Relaxed structures from a DFT study of the Ru vacancy at the basal ⟨a⟩ edge dislocation in Ru (P63/mmc)

They can include metastable forms and reference structures, such as a clean host or a free molecule. Learned potentials proposed many of the starting structures, and made any amorphous part.

The defect in the perfect supercell (Ru255), relaxed in PBEsol with the first 18 atoms held:
255
Lattice="21.528 0 0 10.764 16.9908 0 0 0 9.3219" pbc="T T T"
Ru 9.419 6.372 0.775
Ru 12.11 6.372 0.775
Ru 20.183 10.619 0.775
Ru 22.874 10.619 0.775
Ru 10.764 0 1.555
Ru 10.764 4.248 1.555
Ru 21.528 12.743 1.555
Ru 10.764 2.124 3.106
Ru 21.528 14.867 3.106
Ru 9.419 6.372 5.436
Ru 12.11 6.372 5.436
Ru 20.183 10.619 5.436
Ru 22.874 10.619 5.436
Ru 10.764 0 6.216
Ru 10.764 4.248 6.216
Ru 21.528 12.743 6.216
Ru 10.764 2.124 7.767
Ru 21.528 14.867 7.767
Ru 4.032 2.123 0.769
Ru 6.721 2.121 0.777
Ru 9.416 2.123 0.774
Ru 12.111 2.123 0.775
Ru 14.807 2.121 0.778
Ru 17.496 2.122 0.771
Ru 20.212 2.118 0.792
Ru 22.844 2.115 0.792
Ru 4.036 6.37 0.775
Ru 6.727 6.372 0.775
Ru 14.801 6.372 0.775
Ru 17.493 6.369 0.775
Ru 20.183 6.37 0.776
Ru 22.874 6.37 0.776
Ru 6.729 10.621 0.775
Ru 9.419 10.621 0.776
Ru 12.11 10.621 0.775
Ru 14.8 10.621 0.776
Ru 17.491 10.619 0.775
Ru 25.565 10.619 0.775
Ru 9.448 14.875 0.792
Ru 12.079 14.875 0.791
Ru 14.796 14.868 0.769
Ru 17.486 14.87 0.777
Ru 20.18 14.868 0.774
Ru 22.875 14.868 0.774
Ru 25.571 14.87 0.778
Ru 28.26 14.868 0.771
Ru 2.676 0.001 1.553
Ru 5.352 0.001 1.554
Ru 8.073 0 1.555
Ru 13.456 0 1.556
Ru 16.178 -0.001 1.556
Ru 18.855 -0.001 1.553
Ru 2.687 4.24 1.551
Ru 5.379 4.247 1.555
Ru 8.074 4.246 1.554
Ru 13.456 4.246 1.555
Ru 16.151 4.247 1.555
Ru 18.842 4.241 1.552
Ru 21.529 4.235 1.554
Ru 5.383 8.495 1.555
Ru 8.074 8.494 1.555
Ru 10.765 8.505 1.555
Ru 13.456 8.494 1.555
Ru 16.147 8.495 1.555
Ru 18.839 8.497 1.555
Ru 21.529 8.485 1.556
Ru 24.22 8.496 1.555
Ru 16.143 12.744 1.555
Ru 18.838 12.744 1.554
Ru 24.219 12.744 1.555
Ru 26.914 12.744 1.556
Ru 8.079 12.75 1.552
Ru 10.765 12.755 1.555
Ru 13.451 12.751 1.55
Ru 2.683 2.111 3.102
Ru 5.379 2.125 3.106
Ru 8.071 2.124 3.105
Ru 13.458 2.124 3.106
Ru 16.15 2.125 3.107
Ru 18.845 2.111 3.103
Ru 21.528 2.115 3.072
Ru 5.381 6.371 3.104
Ru 8.073 6.373 3.105
Ru 10.765 6.369 3.106
Ru 13.456 6.373 3.106
Ru 16.147 6.37 3.105
Ru 18.84 6.36 3.105
Ru 21.529 6.369 3.106
Ru 24.217 6.359 3.104
Ru 8.075 10.631 3.105
Ru 10.764 10.621 3.105
Ru 13.453 10.631 3.104
Ru 16.145 10.62 3.104
Ru 18.837 10.617 3.106
Ru 21.529 10.621 3.106
Ru 24.219 10.617 3.105
Ru 26.912 10.62 3.105
Ru 10.764 14.874 3.072
Ru 13.446 14.879 3.102
Ru 16.143 14.866 3.106
Ru 18.835 14.867 3.104
Ru 24.222 14.867 3.105
Ru 26.914 14.865 3.107
Ru 29.609 14.879 3.103
Ru 1.338 0.001 3.873
Ru 4.039 0 3.888
Ru 6.725 0 3.883
Ru 9.416 0 3.885
Ru 12.114 -0.001 3.885
Ru 14.804 0 3.884
Ru 17.491 0 3.889
Ru 20.192 0 3.873
Ru 4.035 4.242 3.885
Ru 6.728 4.248 3.885
Ru 9.418 4.247 3.885
Ru 12.111 4.247 3.886
Ru 14.802 4.247 3.885
Ru 17.495 4.242 3.885
Ru 20.188 4.24 3.883
Ru 22.869 4.241 3.883
Ru 6.73 8.497 3.885
Ru 9.42 8.494 3.886
Ru 12.11 8.494 3.885
Ru 14.801 8.497 3.885
Ru 17.494 8.494 3.885
Ru 20.184 8.496 3.886
Ru 22.874 8.496 3.885
Ru 25.564 8.493 3.885
Ru 9.424 12.75 3.882
Ru 14.799 12.748 3.884
Ru 17.491 12.743 3.884
Ru 20.183 12.744 3.886
Ru 22.875 12.744 3.886
Ru 25.566 12.743 3.886
Ru 28.259 12.748 3.885
Ru 12.105 12.751 3.882
Ru 4.03 2.123 5.438
Ru 6.725 2.124 5.434
Ru 9.417 2.123 5.435
Ru 12.111 2.123 5.436
Ru 14.803 2.123 5.435
Ru 17.499 2.123 5.438
Ru 20.188 2.124 5.438
Ru 22.87 2.125 5.437
Ru 4.036 6.37 5.435
Ru 6.728 6.372 5.435
Ru 14.802 6.371 5.435
Ru 17.493 6.37 5.436
Ru 20.183 6.368 5.436
Ru 22.874 6.368 5.436
Ru 6.729 10.621 5.435
Ru 9.419 10.623 5.436
Ru 12.11 10.623 5.436
Ru 14.8 10.621 5.435
Ru 17.492 10.619 5.435
Ru 25.566 10.619 5.435
Ru 9.423 14.866 5.438
Ru 12.105 14.866 5.437
Ru 14.794 14.867 5.438
Ru 17.489 14.867 5.434
Ru 20.181 14.868 5.436
Ru 22.875 14.868 5.436
Ru 25.567 14.867 5.434
Ru 28.263 14.868 5.439
Ru 0.001 0 6.213
Ru 2.665 0 6.214
Ru 5.379 -0.001 6.218
Ru 8.07 0 6.216
Ru 13.458 0 6.216
Ru 16.151 0 6.218
Ru 18.864 0 6.216
Ru 2.689 4.246 6.215
Ru 5.382 4.248 6.215
Ru 8.073 4.248 6.216
Ru 13.456 4.248 6.216
Ru 16.148 4.248 6.216
Ru 18.84 4.245 6.215
Ru 21.529 4.24 6.217
Ru 5.383 8.495 6.216
Ru 8.075 8.498 6.216
Ru 10.765 8.499 6.217
Ru 13.456 8.498 6.216
Ru 16.147 8.495 6.216
Ru 18.839 8.493 6.216
Ru 21.529 8.492 6.218
Ru 24.22 8.493 6.216
Ru 8.076 12.745 6.215
Ru 13.453 12.745 6.216
Ru 16.146 12.742 6.215
Ru 18.837 12.742 6.216
Ru 24.22 12.742 6.216
Ru 26.912 12.742 6.216
Ru 10.765 12.751 6.218
Ru 2.692 2.122 7.762
Ru 5.382 2.125 7.763
Ru 8.072 2.124 7.766
Ru 13.457 2.123 7.767
Ru 16.147 2.125 7.765
Ru 18.837 2.121 7.764
Ru 21.528 2.113 7.777
Ru 5.382 6.372 7.766
Ru 8.074 6.372 7.766
Ru 10.764 6.374 7.766
Ru 13.455 6.372 7.767
Ru 16.146 6.372 7.767
Ru 18.839 6.369 7.767
Ru 21.529 6.359 7.768
Ru 24.218 6.369 7.767
Ru 8.075 10.621 7.767
Ru 10.764 10.632 7.768
Ru 13.453 10.621 7.766
Ru 16.146 10.619 7.767
Ru 18.838 10.619 7.767
Ru 21.528 10.617 7.766
Ru 24.219 10.618 7.767
Ru 26.91 10.619 7.767
Ru 10.765 14.878 7.776
Ru 13.456 14.87 7.763
Ru 16.146 14.866 7.764
Ru 18.836 14.867 7.767
Ru 24.221 14.867 7.768
Ru 26.911 14.866 7.764
Ru 29.6 14.869 7.764
Ru 4.037 0 8.543
Ru 6.723 0 8.544
Ru 9.416 0.001 8.546
Ru 12.113 0 8.546
Ru 14.806 0 8.545
Ru 17.493 -0.001 8.544
Ru 4.037 4.244 8.546
Ru 6.727 4.248 8.546
Ru 9.419 4.248 8.546
Ru 12.11 4.247 8.546
Ru 14.802 4.248 8.547
Ru 17.493 4.243 8.546
Ru 6.729 8.497 8.547
Ru 9.42 8.494 8.547
Ru 12.11 8.495 8.548
Ru 14.802 8.497 8.547
Ru 17.493 8.494 8.547
Ru 20.184 8.496 8.548
Ru 22.875 8.495 8.547
Ru 25.565 8.494 8.547
Ru 14.8 12.747 8.546
Ru 17.491 12.743 8.547
Ru 20.183 12.743 8.547
Ru 22.875 12.743 8.547
Ru 25.566 12.742 8.547
Ru 28.257 12.747 8.546
Ru 1.337 0 8.559
Ru 20.194 -0.001 8.559
Ru 20.183 4.241 8.553
Ru 22.875 4.24 8.553
Ru 9.419 12.749 8.552
Ru 12.111 12.749 8.551
